Relaxed surfaces of SbAs3In4 (P21/m)

Miller indices refer to the conventional cell with roughly a = 7.1 Å, b = 8.8 Å, c = 7.5 Å, beta = 88.8°. A slab's termination, or an adsorbate's site, needn't be the most stable one. Unless it was free, the lattice is the bulk crystal's, which may come from another functional.

A (001) slab (12 As, 16 In and 4 Sb atoms), relaxed in r2SCAN+rVV10:
32
Lattice="7.1074 0 0 0 8.7788 0 0 0 27.6713" pbc="T T F"
Sb 1.624 6.584 6.887
As 1.569 2.195 7.102
In 6.361 6.584 8.285
In 2.42 0.06 8.391
In 6.46 2.195 8.398
In 2.42 4.329 8.391
As 5.09 0.01 8.975
As 5.09 4.379 8.975
As 1.823 0 11.028
As 1.823 4.39 11.028
In 4.402 4.485 11.585
In 4.402 8.684 11.585
In 0.865 6.584 12.11
In 1.015 2.195 12.257
As 5.402 6.584 12.785
Sb 5.362 2.195 12.854
Sb 1.746 6.584 14.817
As 1.706 2.195 14.887
In 6.092 6.584 15.414
In 6.242 2.195 15.561
In 2.706 0.095 16.086
In 2.706 4.294 16.086
As 5.284 0 16.643
As 5.284 4.389 16.643
As 2.017 4.4 18.696
As 2.017 8.768 18.696
In 4.687 4.45 19.281
In 0.648 6.584 19.273
In 4.687 8.718 19.281
In 0.747 2.195 19.387
As 5.538 6.584 20.569
Sb 5.484 2.195 20.784

A (001) slab (12 As, 16 In and 4 Sb atoms), relaxed in r2SCAN+rVV10:
32
Lattice="7.1074 0 0 0 8.7788 0 0 0 27.5569" pbc="T T F"
As 1.761 0.005 6.938
As 1.761 4.384 6.938
In 3.962 4.5 8.24
In 0.894 6.584 8.153
In 3.962 8.668 8.24
In 1.056 2.195 8.284
As 5.38 6.584 8.929
Sb 5.367 2.195 8.958
Sb 1.749 6.584 10.922
As 1.704 2.195 10.974
In 6.115 6.584 11.56
In 6.266 2.195 11.691
In 2.67 0.104 12.213
In 2.67 4.285 12.213
As 5.265 0.001 12.749
As 5.265 4.388 12.749
As 2.014 4.39 14.808
As 2.014 8.778 14.808
In 4.609 4.494 15.344
In 4.609 8.674 15.344
In 1.013 6.584 15.866
In 1.164 2.195 15.997
Sb 5.53 2.195 16.635
As 5.575 6.584 16.583
As 1.899 2.195 18.628
Sb 1.912 6.584 18.599
In 3.317 0.111 19.317
In 3.317 4.278 19.317
In 6.223 6.584 19.273
In 6.385 2.195 19.404
As 5.518 4.394 20.619
As 5.518 8.774 20.619

A (012) slab (24 As, 32 In and 8 Sb atoms), relaxed in r2SCAN+rVV10:
64
Lattice="7.1074 0 0 0.1717 19.1086 0 0 0 28.1783" pbc="T T F"
As 1.61 18.433 7.059
As 5.192 2.234 7.819
As 1.995 6.826 7.843
In 2.746 1.356 7.907
In 6.517 19.064 8.314
Sb 1.692 14.34 8.466
Sb 5.304 9.941 8.578
In 0.802 8.947 8.719
In 4.197 7.431 9.121
In 2.549 16.963 9.066
As 5.211 17.185 9.637
As 1.835 2.955 9.834
In 0.915 5.44 9.815
In 6.465 14.89 9.843
In 4.466 3.221 10.21
As 5.455 5.645 10.564
As 1.733 10.519 10.695
In 2.66 13.016 10.738
In 6.215 10.718 11.194
As 5.249 13.19 11.412
As 1.953 17.999 11.491
In 0.98 1.402 11.794
In 4.531 18.155 12.068
Sb 5.334 1.656 12.365
Sb 1.811 6.409 12.365
In 2.7 9.048 12.632
In 6.181 6.674 12.989
As 5.303 9.166 13.133
As 1.928 13.947 13.179
In 0.984 16.4 13.342
In 4.489 14.294 13.747
As 5.528 16.689 13.991
As 1.751 2.42 14.187
In 2.79 4.815 14.432
In 6.295 2.708 14.836
As 5.351 5.161 14.999
As 1.976 9.943 15.046
In 1.098 12.434 15.189
In 4.579 10.06 15.547
Sb 5.468 12.7 15.813
Sb 1.945 17.453 15.813
In 2.748 0.954 16.111
In 6.299 17.706 16.384
As 5.326 1.109 16.687
As 2.03 5.918 16.767
In 1.064 8.391 16.984
In 4.619 6.092 17.44
As 5.546 8.59 17.484
As 1.824 13.463 17.615
In 2.813 15.888 17.968
In 0.815 4.219 18.335
As 5.444 16.154 18.344
In 6.364 13.669 18.363
As 2.068 1.924 18.541
In 4.73 2.146 19.113
In 3.082 11.677 19.057
In 6.477 10.161 19.459
Sb 1.975 9.168 19.601
Sb 5.587 4.768 19.713
In 0.762 0.045 19.864
As 5.284 12.283 20.335
In 4.533 17.753 20.271
As 2.087 16.875 20.359
As 5.669 0.676 21.119

A (011) slab (12 As, 16 In and 4 Sb atoms), relaxed in r2SCAN+rVV10:
32
Lattice="7.1074 0 0 0.1717 11.573 0 0 0 25.4136" pbc="T T F"
Sb 5.245 1.168 7.354
As 2.135 9.507 7.549
In 0.698 0.17 7.752
In 4.325 10.491 8.592
As 5.393 5.235 8.805
In 2.947 4.489 9.04
As 1.594 2.291 9.188
In 6.096 2.809 9.593
In 1.066 8.775 9.852
As 5.598 9.201 10.472
As 1.983 6.41 10.609
In 4.627 6.771 10.86
In 2.64 1.516 11.499
As 5.258 1.78 11.884
Sb 1.955 10.475 12.002
In 6.316 10.927 12.448
In 1.134 5.56 12.966
Sb 5.496 6.012 13.411
As 2.021 3.133 13.53
In 4.639 3.398 13.915
In 2.824 9.715 14.554
As 5.467 10.077 14.804
As 1.853 7.286 14.941
In 6.385 7.712 15.561
In 1.183 2.104 15.821
As 5.685 2.622 16.226
In 4.332 0.424 16.374
As 2.058 11.252 16.609
In 3.126 5.995 16.822
In 6.581 4.744 17.661
As 5.316 6.98 17.865
Sb 2.034 3.745 18.06
